Relaxed structures from a DFT study of the etch step HF(g) → F (on 3 Co) + H (on 3 Co) (HF breaking its H-F bond) on bare Co(0001)

They can include metastable forms and reference structures, such as a clean host or a free molecule. Learned potentials proposed many of the starting structures, and made any amorphous part.

A slab (Co64FH, net moment 114.6 μB), relaxed in r2SCAN+rVV10 with the first 32 atoms held:
66
Lattice="9.8533 0 0 -4.9267 8.5332 0 0 0 22.5" pbc="T T F"
Co 0 1.422 6
Co 2.463 1.422 6
Co 4.927 1.422 6
Co 7.39 1.422 6
Co -1.232 3.555 6
Co 1.232 3.555 6
Co 3.695 3.555 6
Co 6.158 3.555 6
Co -2.463 5.689 6
Co 0 5.689 6
Co 2.463 5.689 6
Co 4.927 5.689 6
Co -3.695 7.822 6
Co -1.232 7.822 6
Co 1.232 7.822 6
Co 3.695 7.822 6
Co 1.232 0.711 8.001
Co 3.695 0.711 8.001
Co 6.158 0.711 8.001
Co 8.622 0.711 8.001
Co 0 2.844 8.001
Co 2.463 2.844 8.001
Co 4.927 2.844 8.001
Co 7.39 2.844 8.001
Co -1.232 4.978 8.001
Co 1.232 4.978 8.001
Co 3.695 4.978 8.001
Co 6.158 4.978 8.001
Co -2.463 7.111 8.001
Co 0 7.111 8.001
Co 2.463 7.111 8.001
Co 4.927 7.111 8.001
Co 0.001 1.422 10.075
Co 2.452 1.422 10.075
Co 4.921 1.425 10.06
Co 7.385 1.426 10.06
Co -1.238 3.558 10.06
Co 1.226 3.56 10.06
Co 3.69 3.558 10.06
Co 6.153 3.559 10.066
Co -2.47 5.69 10.058
Co -0.006 5.692 10.063
Co 2.459 5.692 10.063
Co 4.923 5.69 10.058
Co -3.7 7.835 10.07
Co -1.235 7.825 10.058
Co 1.226 7.824 10.064
Co 3.687 7.825 10.058
Co 1.226 0.716 12.041
Co 3.699 0.71 11.982
Co 6.154 0.711 11.986
Co 8.61 0.71 11.982
Co 4.924 2.848 11.987
Co 7.384 2.848 11.987
Co -0.01 2.856 11.98
Co 2.465 2.856 11.981
Co -1.238 4.981 11.987
Co 1.228 4.983 11.988
Co 3.691 4.981 11.988
Co 6.154 4.983 11.994
Co -2.465 7.101 11.974
Co -0.006 7.113 11.988
Co 2.461 7.113 11.988
Co 4.92 7.101 11.975
H -3.703 8.134 14.287
F 1.233 0.512 14.506

A slab (Co64FH, net moment 114.6 μB), relaxed in r2SCAN+rVV10 with the first 32 atoms held:
66
Lattice="9.8533 0 0 -4.9267 8.5332 0 0 0 22.5" pbc="T T F"
Co 0 1.422 6
Co 2.463 1.422 6
Co 4.927 1.422 6
Co 7.39 1.422 6
Co -1.232 3.555 6
Co 1.232 3.555 6
Co 3.695 3.555 6
Co 6.158 3.555 6
Co -2.463 5.689 6
Co 0 5.689 6
Co 2.463 5.689 6
Co 4.927 5.689 6
Co -3.695 7.822 6
Co -1.232 7.822 6
Co 1.232 7.822 6
Co 3.695 7.822 6
Co 1.232 0.711 8.001
Co 3.695 0.711 8.001
Co 6.158 0.711 8.001
Co 8.622 0.711 8.001
Co 0 2.844 8.001
Co 2.463 2.844 8.001
Co 4.927 2.844 8.001
Co 7.39 2.844 8.001
Co -1.232 4.978 8.001
Co 1.232 4.978 8.001
Co 3.695 4.978 8.001
Co 6.158 4.978 8.001
Co -2.463 7.111 8.001
Co 0 7.111 8.001
Co 2.463 7.111 8.001
Co 4.927 7.111 8.001
Co 0.003 1.42 10.073
Co 2.451 1.42 10.074
Co 4.921 1.426 10.06
Co 7.386 1.426 10.06
Co -1.239 3.559 10.058
Co 1.227 3.562 10.055
Co 3.693 3.559 10.058
Co 6.153 3.558 10.065
Co -2.468 5.692 10.06
Co -0.004 5.692 10.065
Co 2.458 5.692 10.065
Co 4.922 5.692 10.06
Co -3.7 7.832 10.076
Co -1.235 7.824 10.06
Co 1.227 7.825 10.063
Co 3.689 7.824 10.061
Co 1.227 0.713 12.043
Co 3.7 0.716 11.982
Co 6.155 0.714 11.986
Co 8.609 0.717 11.982
Co 4.92 2.848 11.989
Co 7.388 2.848 11.988
Co -0.007 2.858 11.973
Co 2.463 2.859 11.973
Co -1.234 4.978 11.988
Co 1.228 4.977 11.995
Co 3.69 4.978 11.988
Co 6.154 4.978 11.987
Co -2.462 7.105 11.981
Co -0.002 7.112 11.987
Co 2.458 7.112 11.988
Co 4.917 7.105 11.981
H 1.244 1.822 14.329
F 1.229 0.902 14.499
